Relaxed structures from a DFT study of C2H4 adsorbed on Ir(111)

They can include metastable forms and reference structures, such as a clean host or a free molecule. Learned potentials proposed many of the starting structures, and made any amorphous part.

A slab (C2H4Ir96), relaxed in rev-vdW-DF2 with the first 64 atoms held:
102
Lattice="10.9144 0 0 -5.4572 9.4522 0 0 0 27.5" pbc="T T F"
Ir 1.364 0.788 6
Ir 4.093 0.788 6
Ir 6.822 0.788 6
Ir 9.55 0.788 6
Ir 0 3.151 6
Ir 2.729 3.151 6
Ir 5.457 3.151 6
Ir 8.186 3.151 6
Ir -1.364 5.514 6
Ir 1.364 5.514 6
Ir 4.093 5.514 6
Ir 6.822 5.514 6
Ir -2.729 7.877 6
Ir 0 7.877 6
Ir 2.729 7.877 6
Ir 5.457 7.877 6
Ir 0 0 8.228
Ir 2.729 0 8.228
Ir 5.457 0 8.228
Ir 8.186 0 8.228
Ir -1.364 2.363 8.228
Ir 1.364 2.363 8.228
Ir 4.093 2.363 8.228
Ir 6.822 2.363 8.228
Ir -2.729 4.726 8.228
Ir 0 4.726 8.228
Ir 2.729 4.726 8.228
Ir 5.457 4.726 8.228
Ir -4.093 7.089 8.228
Ir -1.364 7.089 8.228
Ir 1.364 7.089 8.228
Ir 4.093 7.089 8.228
Ir 0 1.575 10.456
Ir 2.729 1.575 10.456
Ir 5.457 1.575 10.456
Ir 8.186 1.575 10.456
Ir -1.364 3.938 10.456
Ir 1.364 3.938 10.456
Ir 4.093 3.938 10.456
Ir 6.822 3.938 10.456
Ir -2.729 6.301 10.456
Ir 0 6.301 10.456
Ir 2.729 6.301 10.456
Ir 5.457 6.301 10.456
Ir -4.093 8.665 10.456
Ir -1.364 8.665 10.456
Ir 1.364 8.665 10.456
Ir 4.093 8.665 10.456
Ir 1.364 0.788 12.684
Ir 4.093 0.788 12.684
Ir 6.822 0.788 12.684
Ir 9.55 0.788 12.684
Ir 0 3.151 12.684
Ir 2.729 3.151 12.684
Ir 5.457 3.151 12.684
Ir 8.186 3.151 12.684
Ir -1.364 5.514 12.684
Ir 1.364 5.514 12.684
Ir 4.093 5.514 12.684
Ir 6.822 5.514 12.684
Ir -2.729 7.877 12.684
Ir 0 7.877 12.684
Ir 2.729 7.877 12.684
Ir 5.457 7.877 12.684
Ir 5.468 0.005 14.898
Ir 8.193 0 14.909
Ir -1.365 2.363 14.898
Ir 1.368 2.36 14.896
Ir 4.104 2.364 14.897
Ir 6.826 2.375 14.912
Ir 0 4.725 14.901
Ir 2.737 4.727 14.898
Ir 5.467 4.727 14.922
Ir 8.171 4.717 14.912
Ir -1.365 7.083 14.898
Ir 1.374 7.091 14.9
Ir 4.105 7.079 14.915
Ir 6.814 7.071 14.914
Ir -2.726 9.444 14.9
Ir 5.461 9.443 14.899
Ir 0.012 1.57 17.081
Ir 2.738 1.563 17.083
Ir 5.464 1.567 17.076
Ir 8.204 1.567 17.083
Ir -1.342 3.93 17.081
Ir 1.37 3.93 17.08
Ir 4.066 3.914 17.066
Ir -2.68 6.315 17.062
Ir 0.02 6.298 17.081
Ir 2.732 6.294 17.079
Ir -4.079 8.669 17.079
Ir -1.346 8.664 17.082
Ir 1.376 8.662 17.083
Ir 4.108 8.665 17.083
Ir 6.835 3.939 17.196
Ir 5.478 6.293 17.198
C 6.545 4.469 19.257
C 5.789 5.759 19.255
H 5.994 3.624 19.69
H 7.553 4.54 19.687
H 4.778 5.687 19.68
H 6.338 6.603 19.695

A slab (C2H4Ir96), relaxed in rev-vdW-DF2 with the first 64 atoms held:
102
Lattice="10.9144 0 0 -5.4572 9.4522 0 0 0 27.5" pbc="T T F"
Ir 1.364 0.788 6
Ir 4.093 0.788 6
Ir 6.822 0.788 6
Ir 9.55 0.788 6
Ir 0 3.151 6
Ir 2.729 3.151 6
Ir 5.457 3.151 6
Ir 8.186 3.151 6
Ir -1.364 5.514 6
Ir 1.364 5.514 6
Ir 4.093 5.514 6
Ir 6.822 5.514 6
Ir -2.729 7.877 6
Ir 0 7.877 6
Ir 2.729 7.877 6
Ir 5.457 7.877 6
Ir 0 0 8.228
Ir 2.729 0 8.228
Ir 5.457 0 8.228
Ir 8.186 0 8.228
Ir -1.364 2.363 8.228
Ir 1.364 2.363 8.228
Ir 4.093 2.363 8.228
Ir 6.822 2.363 8.228
Ir -2.729 4.726 8.228
Ir 0 4.726 8.228
Ir 2.729 4.726 8.228
Ir 5.457 4.726 8.228
Ir -4.093 7.089 8.228
Ir -1.364 7.089 8.228
Ir 1.364 7.089 8.228
Ir 4.093 7.089 8.228
Ir 0 1.575 10.456
Ir 2.729 1.575 10.456
Ir 5.457 1.575 10.456
Ir 8.186 1.575 10.456
Ir -1.364 3.938 10.456
Ir 1.364 3.938 10.456
Ir 4.093 3.938 10.456
Ir 6.822 3.938 10.456
Ir -2.729 6.301 10.456
Ir 0 6.301 10.456
Ir 2.729 6.301 10.456
Ir 5.457 6.301 10.456
Ir -4.093 8.665 10.456
Ir -1.364 8.665 10.456
Ir 1.364 8.665 10.456
Ir 4.093 8.665 10.456
Ir 1.364 0.788 12.684
Ir 4.093 0.788 12.684
Ir 6.822 0.788 12.684
Ir 9.55 0.788 12.684
Ir 0 3.151 12.684
Ir 2.729 3.151 12.684
Ir 5.457 3.151 12.684
Ir 8.186 3.151 12.684
Ir -1.364 5.514 12.684
Ir 1.364 5.514 12.684
Ir 4.093 5.514 12.684
Ir 6.822 5.514 12.684
Ir -2.729 7.877 12.684
Ir 0 7.877 12.684
Ir 2.729 7.877 12.684
Ir 5.457 7.877 12.684
Ir 2.736 0.001 14.899
Ir 5.459 0.004 14.902
Ir -1.361 2.36 14.899
Ir 1.377 2.363 14.896
Ir 4.097 2.383 14.928
Ir 6.819 2.365 14.894
Ir 0.009 4.723 14.903
Ir 2.743 4.718 14.914
Ir 5.442 4.713 14.928
Ir 8.183 4.723 14.902
Ir -1.361 7.088 14.895
Ir 1.371 7.083 14.903
Ir 4.1 7.078 14.896
Ir 6.824 7.082 14.899
Ir -5.452 9.449 14.897
Ir 2.733 9.45 14.899
Ir 5.483 1.542 17.07
Ir 0.011 1.564 17.08
Ir 2.724 1.552 17.074
Ir 8.2 1.567 17.083
Ir -1.349 3.93 17.082
Ir 1.355 3.924 17.069
Ir 6.863 3.933 17.07
Ir -2.712 6.295 17.081
Ir 0.008 6.297 17.083
Ir 2.737 6.316 17.069
Ir 5.474 6.317 17.074
Ir -4.079 8.656 17.088
Ir -1.35 8.653 17.081
Ir 1.38 8.655 17.082
Ir 4.108 8.661 17.08
Ir 4.111 3.928 17.346
C 4.712 3.588 19.416
C 3.475 4.288 19.409
H 4.725 2.525 19.666
H 2.553 3.753 19.651
H 5.631 4.124 19.663
H 3.457 5.353 19.651

A slab (C2H4Ir96), relaxed in rev-vdW-DF2 with the first 64 atoms held:
102
Lattice="10.9144 0 0 -5.4572 9.4522 0 0 0 27.5" pbc="T T F"
Ir 1.364 0.788 6
Ir 4.093 0.788 6
Ir 6.822 0.788 6
Ir 9.55 0.788 6
Ir 0 3.151 6
Ir 2.729 3.151 6
Ir 5.457 3.151 6
Ir 8.186 3.151 6
Ir -1.364 5.514 6
Ir 1.364 5.514 6
Ir 4.093 5.514 6
Ir 6.822 5.514 6
Ir -2.729 7.877 6
Ir 0 7.877 6
Ir 2.729 7.877 6
Ir 5.457 7.877 6
Ir 0 0 8.228
Ir 2.729 0 8.228
Ir 5.457 0 8.228
Ir 8.186 0 8.228
Ir -1.364 2.363 8.228
Ir 1.364 2.363 8.228
Ir 4.093 2.363 8.228
Ir 6.822 2.363 8.228
Ir -2.729 4.726 8.228
Ir 0 4.726 8.228
Ir 2.729 4.726 8.228
Ir 5.457 4.726 8.228
Ir -4.093 7.089 8.228
Ir -1.364 7.089 8.228
Ir 1.364 7.089 8.228
Ir 4.093 7.089 8.228
Ir 0 1.575 10.456
Ir 2.729 1.575 10.456
Ir 5.457 1.575 10.456
Ir 8.186 1.575 10.456
Ir -1.364 3.938 10.456
Ir 1.364 3.938 10.456
Ir 4.093 3.938 10.456
Ir 6.822 3.938 10.456
Ir -2.729 6.301 10.456
Ir 0 6.301 10.456
Ir 2.729 6.301 10.456
Ir 5.457 6.301 10.456
Ir -4.093 8.665 10.456
Ir -1.364 8.665 10.456
Ir 1.364 8.665 10.456
Ir 4.093 8.665 10.456
Ir 1.364 0.788 12.684
Ir 4.093 0.788 12.684
Ir 6.822 0.788 12.684
Ir 9.55 0.788 12.684
Ir 0 3.151 12.684
Ir 2.729 3.151 12.684
Ir 5.457 3.151 12.684
Ir 8.186 3.151 12.684
Ir -1.364 5.514 12.684
Ir 1.364 5.514 12.684
Ir 4.093 5.514 12.684
Ir 6.822 5.514 12.684
Ir -2.729 7.877 12.684
Ir 0 7.877 12.684
Ir 2.729 7.877 12.684
Ir 5.457 7.877 12.684
Ir 0.003 0.005 14.903
Ir 8.193 0.005 14.901
Ir -1.359 2.377 14.917
Ir 1.362 2.366 14.895
Ir 4.097 2.361 14.898
Ir 6.833 2.365 14.895
Ir -2.709 4.713 14.925
Ir -0.013 4.709 14.93
Ir 2.729 4.724 14.9
Ir 5.463 4.726 14.9
Ir -4.086 7.083 14.903
Ir -1.359 7.078 14.894
Ir 1.365 7.081 14.9
Ir 4.096 7.088 14.896
Ir 0.004 9.45 14.898
Ir -2.724 9.45 14.898
Ir 0.031 1.552 17.07
Ir 2.743 1.569 17.083
Ir 5.467 1.567 17.08
Ir 8.178 1.558 17.067
Ir 1.404 3.927 17.077
Ir 4.106 3.931 17.082
Ir 6.809 3.927 17.076
Ir -2.732 6.317 17.07
Ir 0.024 6.317 17.068
Ir 2.743 6.297 17.081
Ir 5.463 6.299 17.082
Ir -4.08 8.659 17.082
Ir -1.351 8.661 17.08
Ir 1.377 8.659 17.086
Ir 4.106 8.656 17.08
Ir -1.352 3.936 17.347
C -1.331 3.199 19.408
C -1.358 4.619 19.421
H 8.675 2.64 19.649
H -0.401 2.675 19.646
H -2.286 5.137 19.675
H -0.448 5.171 19.667
